Relaxed structures: Pnma IrSi(101) on Fm-3m CaO(100)

2 cells of IrSi(101) on 5 of CaO(100), with [010] along [011]; the film is strained by +4.4% and +1.6% in the plane and −2.2% along its normal. The learned potential PET-MAD placed the film on the substrate, for up to three pairs of terminations. DFT then relaxed up to 6 Å on each side of the interface, with the rest of the substrate held and the rest of the film rigid, and the same atoms of each slab alone.

The interface (40 Ca, 24 Ir, 40 O and 24 Si atoms), relaxed in r2SCAN+rVV10:
128
Lattice="3.3892 0 0 0 16.9459 0 0 0 43.2" pbc="T T F"
Ca 1.695 1.692 6.706
O 3.389 3.386 6.737
Ca 1.695 5.081 6.706
O 3.389 6.775 6.737
Ca 1.695 8.47 6.706
O 3.389 10.165 6.737
Ca 1.695 11.859 6.706
O 3.389 13.554 6.737
Ca 1.695 15.248 6.706
O 3.389 16.943 6.737
Ca 0.001 -0.001 9.072
O 1.694 1.694 9.082
Ca 0.001 3.388 9.072
O 1.694 5.084 9.082
Ca 0.001 6.777 9.072
O 1.694 8.473 9.082
Ca 0.001 10.166 9.072
O 1.694 11.862 9.082
Ca 0.001 13.556 9.072
O 1.694 15.251 9.082
O 0 0 11.464
Ca 1.695 1.695 11.464
O 0 3.389 11.464
Ca 1.695 5.084 11.464
O 0 6.778 11.464
Ca 1.695 8.473 11.464
O 0 10.168 11.464
Ca 1.695 11.862 11.464
O 0 13.557 11.464
Ca 1.695 15.251 11.464
Ca 0 0 13.86
O 1.695 1.695 13.86
Ca 0 3.389 13.86
O 1.695 5.084 13.86
Ca 0 6.778 13.86
O 1.695 8.473 13.86
Ca 0 10.168 13.86
O 1.695 11.862 13.86
Ca 0 13.557 13.86
O 1.695 15.251 13.86
O 0 0 16.257
Ca 1.695 1.695 16.257
O 0 3.389 16.257
Ca 1.695 5.084 16.257
O 0 6.778 16.257
Ca 1.695 8.473 16.257
O 0 10.168 16.257
Ca 1.695 11.862 16.257
O 0 13.557 16.257
Ca 1.695 15.251 16.257
Ca 0 0 18.653
O 1.695 1.695 18.653
Ca 0 3.389 18.653
O 1.695 5.084 18.653
Ca 0 6.778 18.653
O 1.695 8.473 18.653
Ca 0 10.168 18.653
O 1.695 11.862 18.653
Ca 0 13.557 18.653
O 1.695 15.251 18.653
Ca 1.696 1.756 21.047
Ca 1.696 5.121 21.037
O 0.001 6.754 20.974
Ca 1.696 8.401 20.97
O 0.001 10.21 21.032
Ca 1.695 15.204 21.04
O 0.001 0.043 21.067
O 0.001 3.37 21.094
Ca 1.695 11.845 21.068
O 0.001 13.511 21.127
O 1.697 8.378 23.169
O 1.697 5.124 23.317
O 1.696 15.286 23.292
Ca 0.002 9.892 23.351
Ca 0.002 16.859 23.378
O 1.698 1.903 23.593
Ca 0.002 3.663 23.564
Ca 0.002 6.798 23.564
O 1.698 11.641 23.768
Ca 0.001 13.657 23.765
Si 1.699 1.758 25.298
Si 1.698 11.285 25.488
Si 1.699 15.839 26.124
Si 1.7 7.757 26.219
Ir 0.005 9.513 26.245
Ir 0.004 0.562 26.28
Ir 1.7 5.374 26.26
Ir 1.7 13.501 26.492
Ir 1.7 2.765 27.612
Si 0.005 4.535 27.776
Ir 0.006 7.072 27.875
Ir 0.006 15.356 27.945
Ir 1.7 11.192 27.974
Si 0.006 12.898 28.091
Si 0.006 0.917 28.612
Si 0.006 9.374 28.656
Si 1.7 7.413 29.513
Si 1.7 15.883 29.529
Si 1.7 3.765 29.926
Ir 0.005 5.452 30.137
Si 1.7 12.245 30.138
Ir 1.701 1.327 30.179
Ir 1.701 9.743 30.297
Ir 0.005 13.967 30.262
Ir 0.005 3.209 31.881
Ir 1.701 7.447 31.906
Ir 0.005 11.682 31.881
Ir 1.701 15.92 31.906
Si 0.007 0.676 32.03
Si 0.007 9.149 32.03
Si 0.005 5.565 32.624
Si 0.005 14.038 32.624
Si 1.702 3.603 33.541
Si 1.702 12.076 33.541
Ir 3.389 1.776 34.166
Si 1.699 8.468 34.181
Ir 3.389 10.249 34.166
Si 1.699 16.941 34.181
Ir 1.696 5.976 34.265
Ir 1.696 14.449 34.265
Ir 0.002 7.902 35.762
Ir 0.002 16.375 35.762
Ir 1.702 3.607 35.91
Ir 1.702 12.08 35.91
Si 0.004 5.458 36.001
Si 0.004 13.931 36.001
Si 3.385 1.778 36.502
Si 3.385 10.251 36.502

The strained slab of Pnma IrSi(101) alone (24 Ir and 24 Si atoms), relaxed in r2SCAN+rVV10:
48
Lattice="3.3892 0 0 0 16.9459 0 0 0 24" pbc="T T F"
Si 1.708 2.793 6.56
Si 1.708 11.266 6.56
Ir 0.014 0.984 7.121
Si 1.708 7.622 7.071
Ir 0.014 9.457 7.121
Si 1.708 16.095 7.071
Ir 1.709 5.121 7.351
Ir 1.709 13.594 7.351
Ir 0.014 7.059 8.763
Ir 0.014 15.532 8.763
Ir 1.709 2.743 8.889
Si 0.014 4.537 8.91
Ir 1.709 11.216 8.889
Si 0.014 13.009 8.91
Si 0.014 0.939 9.509
Si 0.014 9.412 9.509
Si 1.709 7.452 10.442
Si 1.709 15.925 10.442
Si 1.708 3.822 11.042
Si 1.708 12.295 11.042
Ir 0.014 5.563 11.129
Ir 0.014 14.036 11.129
Ir 1.709 1.293 11.189
Ir 1.709 9.766 11.189
Ir 0.013 3.257 12.821
Ir 1.709 7.494 12.845
Ir 0.013 11.73 12.821
Ir 1.709 15.967 12.845
Si 0.015 0.723 12.97
Si 0.015 9.196 12.97
Si 0.013 5.612 13.564
Si 0.013 14.085 13.564
Si 1.71 3.65 14.48
Si 1.71 12.123 14.48
Si 1.708 0.043 15.12
Ir 0.008 1.823 15.106
Si 1.708 8.516 15.12
Ir 0.008 10.296 15.106
Ir 1.705 6.023 15.204
Ir 1.705 14.496 15.204
Ir 0.011 7.949 16.702
Ir 0.011 16.422 16.702
Ir 1.71 3.655 16.849
Ir 1.71 12.127 16.849
Si 0.012 5.505 16.94
Si 0.012 13.978 16.94
Si 0.004 1.825 17.441
Si 0.004 10.298 17.441
